Relaxed surfaces of Ca2Al2O5 (Ima2)

Miller indices refer to the conventional cell with roughly a = 14.5 Å, b = 5.5 Å, c = 5.3 Å. A slab's termination, or an adsorbate's site, needn't be the most stable one. Unless it was free, the lattice is the bulk crystal's, which may come from another functional.

A (123) slab (28 Al, 28 Ca and 70 O atoms), relaxed in r2SCAN+rVV10 with the first 51 atoms held:
126
Lattice="8.0955 0 0 -0.642 17.1383 0 0 0 25.9882" pbc="T T F"
Ca 6.091 6.151 11.092
O 4.814 16.638 11.131
O 3.953 7.243 11.214
O 7.421 15.655 11.198
Ca 1.625 8.002 11.507
Al 7.326 0.214 11.564
Al 3.555 15.536 11.63
Ca 4.269 9.594 11.679
O 6.572 9.575 11.827
O 4.349 13.949 11.764
O 1.151 0.859 11.868
Al 2.196 2.257 11.927
O 1.95 10.349 11.91
O 6.594 1.896 11.955
Ca -0.198 11.445 12.093
O 3.922 2.272 12.185
Al 5.59 3.456 12.291
O 7.309 4.571 12.267
Ca 2.619 12.636 12.545
O 1.984 5.984 12.584
O 4.591 5.002 12.651
O 0.481 13.727 12.667
Al 3.855 6.698 13.017
Ca 6.248 14.486 12.96
Al 0.725 4.883 13.083
Ca 0.797 16.079 13.132
O 1.519 3.295 13.217
O 5.775 7.344 13.321
O 3.1 16.059 13.279
O 3.122 8.38 13.407
Al 6.819 8.742 13.38
O 6.574 16.833 13.363
Ca 5.068 0.791 13.546
O 0.45 8.756 13.638
Al 2.119 9.941 13.743
O 3.837 11.056 13.72
Ca 7.885 1.982 13.998
O 6.608 12.469 14.036
O 5.747 3.073 14.12
O 1.119 11.486 14.103
Ca 3.418 3.833 14.412
Al 5.349 11.367 14.536
Al 0.383 13.183 14.47
Ca 6.062 5.425 14.584
O 0.27 5.406 14.732
O 6.142 9.78 14.67
O 3.744 6.179 14.816
O 2.303 13.828 14.774
Al 3.347 15.226 14.832
O -0.349 14.865 14.86
Ca 1.596 7.276 14.999
O 5.992 0.167 7.615
O 2.663 15.766 7.586
Al 3.635 17.112 7.713
O 0.884 1.864 7.983
Al 7.244 1.429 8.121
O 6.277 2.839 8.338
O 3.661 3.716 8.396
Al 2.407 2.552 8.641
Al 5.34 4.362 8.747
Ca 2.568 13.958 8.744
O 3.379 1.027 8.775
Ca 7.487 12.309 8.863
O 4.822 13.727 8.931
O 4.803 6.074 9.03
O 0.1 14.493 8.983
O 7.435 5.154 9.078
Al 0.431 6.428 9.237
Ca 6.09 15.52 9.227
O 2.106 6.59 9.313
Ca 0.918 16.792 9.415
Al 3.932 7.689 9.46
O 5.413 8.78 9.465
O 7.445 0.664 9.737
O 2.771 9.154 9.699
O 0.109 10.32 9.68
Ca 5.06 1.639 10.149
Al 6.967 9.116 10.124
Ca 7.754 3.263 10.238
Al 2.054 10.73 10.176
O 1.933 3.029 10.341
O 7.809 7.57 10.334
O 1.302 12.531 10.272
Al 4.909 12.882 10.449
O 5.425 3.875 10.518
Ca 3.22 5.006 10.503
O 3.757 11.586 10.489
O 6.642 12.851 10.826
Al 0.387 14.171 10.804
O 2.041 15.243 10.792
O 5.071 15.28 15.106
O 1.016 0.334 15.247
Al 6.712 16.405 15.188
Ca 4.429 8.414 15.383
O 6.421 0.855 15.537
O 3.838 1.72 15.549
O 2.286 9.543 15.532
Al 5.717 2.573 15.921
Ca -0.081 10.529 15.974
Al 2.535 0.672 16.085
O 7.647 3.137 16.211
Ca 2.666 11.775 16.174
O 4.922 11.882 16.172
O 2.692 16.188 16.206
O 4.965 4.195 16.26
Al 0.568 4.566 16.29
O 0.239 12.827 16.314
Ca 6.181 13.635 16.294
O 2.286 4.532 16.44
O 5.65 6.897 16.644
Al 3.782 5.818 16.843
Ca 0.789 15 16.756
O 0.235 8.325 16.856
O 2.907 7.458 17.048
Al 7.249 7.061 17.146
O 6.782 16.049 17.082
Al 1.945 8.928 17.218
Ca 4.608 17.025 17.169
Ca 8.004 1.205 17.358
O -0.179 5.548 17.576
O 2.094 1.175 17.698
O 5.65 2.052 17.783
Ca 3.381 3.066 17.776
O 1.738 10.494 17.847
Ca 6.069 4.351 18.227
O 4.093 5.107 18.475

A (811) slab (28 Al, 28 Ca and 70 O atoms), relaxed in r2SCAN+rVV10 with the first 52 atoms held:
126
Lattice="7.4976 0 0 3.2498 16.6159 0 0 0 27.9529" pbc="T T F"
O 4.339 11.637 11.721
O 5.511 3.473 11.819
Ca 6.908 16.035 11.885
Ca 3.346 15.872 11.963
O 5.048 14.317 12.171
O 7.467 1.637 12.364
O 9.234 13.936 12.353
Al 1.838 1.714 12.494
Al 5.587 1.714 12.494
Al 4.873 10.106 12.454
O 3.718 1.767 12.636
O 5.298 6.209 12.587
Al 9.195 9.606 12.693
O 1.986 5.828 12.769
O 3.412 9.175 12.899
Ca 3.533 4.128 13.046
Ca 7.469 3.966 13.124
O 8.886 16.58 13.165
O 8.212 8.258 13.339
O 1.887 0.094 13.437
Ca 3.284 12.655 13.503
Ca 7.219 12.493 13.581
O 8.922 10.938 13.789
O 5.61 10.557 13.971
O 7.092 14.874 13.982
Al 8.747 6.727 14.072
Al 5.213 14.951 14.112
Al 8.962 14.951 14.112
O 1.674 2.829 14.205
Al 5.571 6.227 14.311
O 3.344 15.004 14.254
O 5.859 2.448 14.387
O 7.285 5.796 14.517
Ca 3.845 0.586 14.742
Ca 7.407 0.749 14.664
O 5.262 13.2 14.783
O 4.588 4.878 14.957
Ca 7.157 9.276 15.121
O 9.011 13.33 15.055
Ca 3.595 9.113 15.199
O 5.298 7.559 15.407
O 1.986 7.178 15.589
O 3.468 11.494 15.6
Al 5.123 3.347 15.69
Al 5.338 11.571 15.73
Al 9.086 11.571 15.73
O 8.797 16.066 15.823
Al 1.947 2.847 15.929
O 7.217 11.625 15.872
O 5.485 15.685 16.005
O 3.661 2.417 16.135
Ca 7.033 13.985 16.282
O 3.43 12.165 7.463
O 7.185 12.215 7.625
O 8.908 15.688 7.811
Al 9.078 11.801 7.894
Al 5.287 11.858 7.967
Ca 7.033 14.571 8.021
Ca 3.405 14.501 8.125
O 5.258 15.78 8.14
O 9.096 10.148 8.395
O 5.336 10.275 8.657
O 1.42 2.062 8.862
Al 1.443 0.368 9.247
O 7.264 8.458 9.218
O 5.112 13.027 9.33
Al 5.395 8.509 9.395
Al 9.128 8.522 9.376
O 3.516 8.568 9.417
Al 8.954 16.337 9.42
O 9.244 12.65 9.504
Ca 7.28 10.659 9.82
Ca 3.349 10.789 9.774
O 3.169 16.126 9.775
O 5.408 6.754 10.019
Ca 3.373 2.549 10.132
Ca 7.331 2.716 10.229
O 7.916 15.033 10.173
O 1.679 6.877 10.252
O 5.307 1.157 10.383
O 3.593 4.918 10.754
Al 8.467 13.505 10.82
O 2.093 0.636 10.903
O 7.348 5.035 10.939
Al 1.733 5.222 11.004
Al 5.441 5.212 11.016
O 8.978 9.644 10.992
Al 5.347 12.99 11.062
O 5.654 9.225 11.199
Ca 3.62 7.348 11.332
Ca 7.21 7.434 11.272
O 7.048 12.516 11.308
O 1.735 3.379 11.574
Ca 3.474 13.862 16.328
O 0.957 1.453 16.565
O 9.117 9.906 16.598
O 5.377 10.026 16.78
Ca 3.367 5.842 17.167
Ca 7.361 5.771 17.193
Al 5.38 8.001 17.187
Al 1.664 8.057 17.197
O 5.808 3.477 17.305
O 1.614 3.936 17.253
O 7.247 8.308 17.256
Al 4.816 16.598 17.315
O 3.54 8.409 17.463
Al 9.084 16.079 17.54
O 5.168 12.669 17.616
Ca 3.482 10.648 17.833
O 9.487 12.399 17.757
O 3.323 15.688 17.814
O 5.371 6.43 17.946
Ca 7.307 10.526 17.898
O 7.965 14.755 18.139
Ca 7.51 2.559 18.201
O 1.607 6.669 18.243
Ca 3.991 2.301 18.283
O 5.555 0.74 18.746
O 2.38 0.552 18.792
Al 8.725 13.341 19.022
Al 5.882 13.17 19.092
O 7.315 12.302 19.427
Ca 7.266 15.894 19.91
Ca 3.59 15.536 20.035
O 5.483 14.461 20.096
O 9.344 14.331 20.305

A (213) slab (28 Al, 28 Ca and 70 O atoms), relaxed in r2SCAN+rVV10 with the first 51 atoms held:
126
Lattice="8.0955 0 0 1.0362 15.4504 0 0 0 26.8573" pbc="T T F"
O 1.004 12.501 11.222
O 4.801 4.898 11.29
O 6.027 10.704 11.284
Al 0.402 5.252 11.365
O 6.492 13.462 11.435
Ca 7.74 1.731 11.586
O 2.129 5.194 11.617
Al 5.233 12.265 11.604
O 1.948 1.671 11.722
Ca 4.297 9.224 11.663
O 5.422 2.389 12.02
Al 3.797 6.3 12.052
O 2.159 10.236 12.088
Al 8.363 14.025 12.052
O 5.515 7.377 12.344
Ca 3.274 3.389 12.505
O 2.187 14.559 12.526
Ca 7.927 10.882 12.583
O 2.798 7.681 12.834
O 6.594 0.078 12.901
O 7.821 5.885 12.896
Al 2.196 0.433 12.977
O 8.286 8.643 13.047
O 3.922 0.374 13.228
Al 7.027 7.445 13.215
Ca 2.475 12.362 13.197
Ca 6.091 4.405 13.275
O 4.778 12.301 13.333
O 8.252 13.02 13.632
Al 5.59 1.481 13.664
O 3.953 5.417 13.699
Al 2.061 9.206 13.664
O 7.309 2.557 13.956
O 3.981 9.739 14.138
Ca 6.104 14.02 14.117
Ca 1.625 6.063 14.194
O 4.591 2.862 14.445
O 1.519 1.065 14.507
O 1.329 10.709 14.513
Al 5.025 11.064 14.588
O 1.984 3.823 14.658
Al 0.725 2.626 14.827
Ca 4.269 7.542 14.809
O 6.752 11.005 14.84
O 6.572 7.482 14.945
Ca 8.921 15.035 14.886
O 1.95 8.201 15.243
O 5.747 0.597 15.311
Al 3.855 4.386 15.275
Al 8.42 12.111 15.275
O 2.043 13.188 15.567
O 7.806 7.923 7.83
O 4.194 13.666 7.808
Ca 0.959 9.662 7.925
O 1.194 5.038 8.107
O 2.405 7.624 8.09
Al 0.818 6.718 8.332
Al 5.229 14.858 8.321
O 6.956 14.999 8.262
Ca 4.127 11.589 8.399
O 6.365 11.285 8.522
Ca 7.643 3.675 8.588
O 1.732 11.978 8.76
O 5.599 4.54 8.884
Al 7.169 0.592 9.077
O 0.735 1.41 9.077
Al 3.655 8.29 9.096
Ca 3.172 5.022 9.25
Ca 7.737 12.824 9.292
O 5.359 8.751 9.357
O 3.299 0.186 9.616
O 6.21 1.914 9.605
O 2.898 9.784 9.579
Al 6.57 10.02 9.689
Al 2.324 1.653 9.944
O 3.515 2.91 9.921
Ca 6.023 6.525 9.94
Ca 2.584 13.957 9.878
O 8.296 6.535 10.128
O 8.319 9.979 10.091
Al 5.331 3.41 10.319
O 3.621 7.123 10.395
Al 1.906 11.112 10.409
O 8.527 14.952 10.407
O 3.743 12.232 10.69
O 7.563 3.88 10.905
Ca 5.005 0.309 11.136
Ca 1.364 8.19 11.059
Ca 7.958 9.159 15.645
Ca 3.492 1.169 15.697
O 5.797 4.82 15.706
O 7.4 13.519 16.009
O 3.172 5.904 16.097
O 4.365 11.704 16.117
O 0.41 6.076 16.241
Al 6.796 6.175 16.196
O 4.735 14.471 16.258
Ca 6.069 2.68 16.359
Ca 2.619 10.249 16.45
Al 3.501 13.24 16.514
O 0.315 2.608 16.604
O 3.636 3.332 16.828
O 8.56 11.253 16.893
Al 6.803 14.996 17
Al 2.186 7.375 17.086
O 3.874 8.444 17.132
Ca 1.587 4.584 17.281
O 7.615 0.051 17.382
Ca 6.267 11.966 17.446
Al 0.693 1.234 17.594
O 4.878 1.08 17.744
O 6.055 6.751 17.71
Al 5.465 8.344 17.694
O 1.182 8.821 17.678
O 6.577 9.612 17.748
O 3.096 13.29 18.214
O 2.241 1.324 18.296
Al 3.782 2.356 18.323
Al 8.261 10.095 18.308
O 6.555 13.95 18.446
Ca 4.277 5.398 18.464
O 2.299 6.28 18.472
Ca 8.895 13.13 18.455
Ca 4.588 14.773 18.844
O 4.203 3.478 19.487
O 8.123 11.325 19.453

A (501) slab (20 Al, 20 Ca and 50 O atoms), relaxed in r2SCAN+rVV10 with the first 32 atoms held:
90
Lattice="5.3891 0 0 -2.6945 14.8763 0 0 0 27.6114" pbc="T T F"
Al 3.093 2.645 11.555
O 1.334 10.375 11.566
Ca 2.565 6.11 11.984
Al 2.695 9.166 12.059
Ca 2.824 12.162 12.168
O 3.426 1.105 12.402
O -0.304 12.493 12.538
O -1.36 7.946 12.559
Al 4.99 0.361 12.812
O 2.391 3.691 12.763
O 1.36 8.092 12.823
Ca 0.13 3.827 13.241
Al 0 6.883 13.317
Ca -0.13 9.879 13.425
O 1.963 13.698 13.659
O 4.055 5.663 13.816
O 2.998 10.21 13.795
O 0.304 1.408 14.02
O 1.334 5.808 14.08
Al 0.399 12.955 14.069
Ca 2.565 1.543 14.498
Al 2.695 4.599 14.574
Ca 2.824 7.595 14.682
O 0.732 11.415 14.916
O 4.029 3.38 15.073
O -0.304 7.927 15.053
O 1.36 3.525 15.337
Al 2.296 10.672 15.326
O -0.304 14.001 15.277
Al 0 2.316 15.831
Ca 2.824 14.137 15.755
Ca -0.13 5.312 15.939
O 3.328 2.442 7.669
O 2.016 7.433 7.734
O 2.515 12.65 7.942
Al 0.724 8.538 7.964
Ca 2.472 4.362 8.097
Ca 0.314 12.691 8.097
O 0.734 10.211 8.263
Al 2.777 1.158 8.638
O 1.419 0.051 8.682
O -0.667 7.862 8.675
O 0.465 4.334 8.891
O 4.097 0.121 9.132
Al 3.128 7.302 9.076
Ca 2.73 10.832 9.239
Ca 0.057 2.065 9.26
Al 2.786 13.769 9.317
O 3.412 5.673 9.768
O -1.188 12.504 9.996
O 2.263 2.094 10.139
Al -0.392 4.934 10.251
O 1.4 12.587 10.312
O 2.442 8.249 10.379
Ca 0.108 8.386 10.798
Ca -0.129 14.44 10.899
Al 0.047 11.562 10.977
O 4.624 3.393 11.124
O -1.282 10.256 11.31
O -2.331 14.645 11.373
O 0.245 5.978 11.55
O 1.963 9.199 16.266
O 4.06 1.11 16.358
O 2.948 5.5 16.414
O 3.007 11.786 16.45
O 1.331 1.238 16.623
Al 0.362 8.471 16.552
Ca -0.156 11.965 16.86
Al 2.715 0.109 17.137
Ca 2.83 3.064 17.192
O -0.258 3.359 17.527
O 0.786 7.027 17.479
O -0.484 9.648 17.54
O 1.331 13.618 17.636
Al 2.301 6.173 17.892
O -1.459 13.752 17.947
Al 2.684 12.406 18.123
Ca -0.14 0.9 18.546
Ca 2.676 9.331 18.551
O 2.939 0.774 18.815
O 3.308 7.202 18.847
O 1.341 11.426 18.832
O 1.551 4.954 18.969
Al 0.46 3.642 19.08
Al -0.015 10.357 19.141
O -1.405 11.468 19.21
Ca -0.037 7.042 19.601
Ca 0.015 13.594 19.566
O 0.596 9.03 20.019
O 0.237 2.396 20.133

A (310) slab (12 Al, 12 Ca and 30 O atoms), relaxed in r2SCAN+rVV10 with the first 22 atoms held:
54
Lattice="5.2126 0 0 2.6063 10.8087 0 0 0 25.7352" pbc="T T F"
O 2.491 1.571 10.774
Ca 5.209 1.119 11.02
O 3.877 9.891 11.07
O 6.484 9.911 11.087
Al 5.431 4.695 11.456
Ca 5.209 7.868 11.535
O 1.976 4.944 11.677
O 2.491 7.677 12.013
Al 2.568 0 12.086
O 5.097 3.132 12.159
O 4.582 5.865 12.495
Ca 2.603 2.941 12.637
Al 2.825 6.114 12.716
O 1.271 0.917 13.102
O 3.877 0.898 13.084
Ca 2.603 9.689 13.152
O 5.097 9.238 13.398
Al 5.175 2.015 13.875
O 2.491 5.601 14.351
O 1.271 3.113 14.648
Ca 5.209 5.15 14.598
O 3.877 3.132 14.665
O 5.258 6.02 7.301
Ca 5.378 3.979 7.846
O 1.916 0.88 8.055
Al 0.253 0.563 8.163
O 4.496 1.887 8.643
O 2.286 3.687 8.591
O 2.38 9.865 8.669
Al 5.178 6.728 8.822
Al 2.744 2.109 9.099
Ca 5.258 9.718 9.136
O 3.898 7.709 9.5
Ca 2.617 5.655 9.588
O 6.488 7.607 9.566
O 5.02 5.171 9.813
Al 2.571 8.754 10.308
Al 5.428 8.756 15.065
O 7.2 8.935 15.243
Ca 2.596 1.131 15.252
O 5.135 0.888 15.523
O 5.03 7.152 15.621
Al 2.579 3.932 15.833
Ca 2.61 6.903 16.234
O 4.572 9.852 16.16
Al 2.793 10.156 16.324
O 1.279 5.034 16.649
O 3.902 4.963 16.674
Ca 5.264 2.815 16.83
O 2.451 2.515 16.945
Al 5.178 6.049 17.176
O 7.487 9.83 17.915
Ca 5.367 9.334 18.333
O 5.228 7.227 18.369

A (710) slab (24 Al, 24 Ca and 60 O atoms), relaxed in r2SCAN+rVV10 with the first 49 atoms held:
108
Lattice="5.2126 0 0 2.6063 20.1804 0 0 0 28.6968" pbc="T T F"
Al 5.431 16.047 11.812
Ca 5.209 2.125 12.002
Ca 2.603 10.775 11.997
O 1.271 6.263 12.09
O 3.877 6.287 12.099
O 2.491 13.061 12.348
Al 2.568 7.588 12.432
O 2.491 2.115 12.516
O 1.271 8.913 12.775
O 3.877 8.889 12.766
Ca 2.603 4.401 12.868
Ca 5.209 13.051 12.863
Al 2.825 19.31 13.053
O 4.582 19.621 13.171
O 5.097 4.066 13.258
Al 5.175 10.107 13.39
O 5.097 16.147 13.522
O 4.582 0.592 13.609
Al 2.825 0.903 13.728
Ca 5.209 7.162 13.918
Ca 2.603 15.812 13.913
O 3.877 11.324 14.015
O 6.484 11.3 14.006
Al 2.568 12.625 14.348
O 2.491 18.098 14.264
O 2.491 7.152 14.432
O 3.877 13.926 14.682
O 6.484 13.95 14.691
Ca 2.603 9.438 14.784
Ca 5.209 18.088 14.779
Al 5.431 4.167 14.969
O 1.976 4.478 15.088
O 5.097 9.103 15.174
Al 5.175 15.143 15.306
O 2.491 1.004 15.438
O 4.582 5.629 15.525
Al 2.825 5.94 15.644
Ca 5.209 0.669 15.829
Ca 5.209 12.199 15.834
O 6.484 16.337 15.922
O 3.877 16.361 15.931
O 5.097 2.954 16.18
O 2.491 12.189 16.349
Al 2.568 17.662 16.265
O 3.877 18.963 16.598
O 6.484 18.987 16.607
Ca 2.603 2.945 16.695
Ca 2.603 14.475 16.7
Al 5.431 9.204 16.885
O 2.467 9.777 7.558
Ca 2.661 11.916 8.138
O 4.733 16.45 8.24
O 4.846 12.254 8.83
Al 5.146 17.976 8.837
Ca 5.247 14.432 8.971
O 6.571 18.931 9.046
Al 2.749 9.285 9.148
O 3.863 19.114 9.091
O 2.301 14.031 9.423
O 4.45 9.524 9.543
Al 7.781 20.173 9.763
O 1.864 10.662 9.938
Al 5.332 11 9.91
Ca 2.72 17.215 9.897
Ca 2.557 5.672 10.102
O 1.237 1.276 10.313
O 3.892 1.271 10.274
O 2.394 7.892 10.316
Al 2.568 2.416 10.647
O 5.041 17.372 10.759
O 1.303 3.969 10.891
O 3.84 3.959 10.875
Ca 5.213 19.642 10.917
Ca 5.265 8.212 10.976
Al 2.782 14.237 11.074
O 4.548 14.614 11.218
O 7.671 19.204 11.395
Al 5.176 4.955 11.674
O 5.078 11.063 11.694
O 7.19 15.749 11.666
Al 2.569 0.109 17
O 1.974 9.49 17.083
O 5.096 14.177 17.065
O 2.442 6.013 17.338
O 4.576 10.664 17.498
Al 2.802 11.009 17.6
Ca 5.246 17.068 17.681
O 1.239 1.142 17.829
O 3.902 1.143 17.819
Ca 5.212 5.767 17.853
Al 5.177 2.602 18.002
O 4.987 7.973 18.053
O 1.234 3.806 18.436
O 3.921 3.844 18.418
O 2.409 17.367 18.404
Ca 2.558 19.571 18.574
Ca 2.725 7.907 18.691
Al 5.393 14.315 18.811
O 1.937 14.588 18.811
Al 2.569 4.836 18.881
O 4.51 15.771 19.211
O 2.401 11.146 19.314
Ca 5.358 11.012 19.556
Al 2.795 16.018 19.566
O 2.624 6.146 19.939
O 4.959 13.042 19.932
Ca 2.732 13.476 20.639
O 2.53 15.539 21.171

A (132) slab (28 Al, 28 Ca and 70 O atoms), relaxed in r2SCAN+rVV10 with the first 52 atoms held:
126
Lattice="8.0955 0 0 0.5265 16.9225 0 0 0 26.769" pbc="T T F"
Ca 3.769 11.917 11.313
O 1.466 11.963 11.454
Al 0.769 2.674 11.557
Al 4.164 1.435 11.744
Al 5.635 4.302 11.661
Ca 6.413 10.405 11.841
O 7.861 1.12 11.924
O 4.085 9.594 11.903
O 2.437 1.559 11.97
O 1.43 15.525 12.208
O 5.208 0.147 12.291
Ca 1.947 8.556 12.261
Al 7.655 16.356 12.293
Ca 4.763 7.286 12.364
O 4.841 2.926 12.463
O 4.201 14.113 12.529
O 2.616 6.217 12.669
O 6.918 14.667 12.69
Ca 0.297 5.437 12.784
O 6.09 5.483 12.926
Al 5.919 13.116 13.029
Al 2.689 14.745 13.132
Al 1.219 11.877 13.215
Ca 2.941 3.925 13.312
O 0.613 3.113 13.374
O 4.915 11.562 13.395
O 7.587 12.001 13.441
Ca 6.571 2.075 13.732
O 6.054 9.045 13.679
Ca 1.292 0.806 13.835
Al 4.183 9.876 13.764
O 2.263 10.589 13.762
O 1.895 13.369 13.934
O 0.729 7.633 14
O 7.766 16.66 14.14
O 3.446 8.186 14.162
Ca 5.447 15.879 14.255
O 3.144 15.925 14.397
Al 2.447 6.636 14.5
Al 7.313 8.264 14.603
Al 5.842 5.397 14.686
O 5.763 13.555 14.845
Ca 8.091 14.367 14.784
O 1.443 5.082 14.866
O 4.115 5.521 14.913
O 2.582 2.564 15.151
Al 0.711 3.395 15.236
O 6.887 4.109 15.233
Ca 3.625 12.518 15.203
Ca 6.442 11.248 15.307
O 6.519 6.888 15.406
O 5.353 1.153 15.471
O 1.028 3.432 7.688
O 2.802 1.313 7.913
Al 1.078 1.713 8.036
O 0.029 0.302 8.235
O 6.11 16.665 8.353
Al 4.023 0.361 8.702
Al 7.598 15.623 8.694
O 6.704 14 8.981
Al 2.934 14.457 9.022
O 1.257 14.725 8.982
Ca 3.017 3.229 9.244
Ca 8.209 4.594 9.298
O 7.812 11.6 9.447
Al 6.13 12.267 9.466
O 4.027 13.258 9.452
O 3.67 15.972 9.511
O 5.2 10.716 9.731
Ca 6.706 1.324 9.825
O 0.929 2.151 9.84
O 2.566 10.085 9.755
O 4.435 1.612 9.993
Al 4.122 9.252 10.131
Al 1.039 10.756 10.151
Al 7.456 7.983 10.434
O 5.784 8.183 10.441
Ca 1.759 16.831 10.38
O 3.198 7.51 10.462
O 7.571 16.048 10.485
O 0.211 6.527 10.589
O 4.358 4.976 10.676
Ca 5.409 14.952 10.686
Ca 8.235 13.681 10.777
Al 2.812 5.874 10.931
O 1.786 4.339 11.009
O 8.302 9.365 11.03
O 7.151 3.663 11.063
O 6.071 12.68 11.256
O 8.078 1.717 15.602
O 4.197 10.183 15.644
Ca 1.91 9.408 15.704
O 7.72 9.393 15.913
Al 7.116 0.152 15.955
Al 3.856 1.83 16.116
Al 2.917 15.872 16.148
Ca 4.626 7.927 16.209
O 2.423 7.078 16.336
O 6.632 15.547 16.314
O 1.203 16.041 16.434
Ca 2.935 4.677 16.697
O 7.8 13.031 16.71
Al 5.841 13.877 16.693
Ca 0.255 6.227 16.775
O 3.953 14.617 16.75
O 3.055 0.429 16.941
O 5.18 12.242 17.011
Ca 6.491 2.88 17.091
O 0.803 3.715 17.117
O 2.44 11.454 17.071
O 4.295 2.998 17.34
Ca 1.096 1.494 17.536
Al 4.264 10.771 17.521
Al 7.239 9.204 17.709
O 5.481 9.454 17.716
Al 0.879 12.037 17.725
O 7 0.675 17.808
Ca 5.483 16.498 17.967
Ca 8.166 14.918 18.115
O 7.708 7.643 18.171
O 7.96 10.724 18.309
Ca 3.469 13.28 18.648
O 5.957 14.328 18.575
O 1.275 13.302 18.901
Ca 6.315 12.01 19.125
O 4.252 11.374 19.222
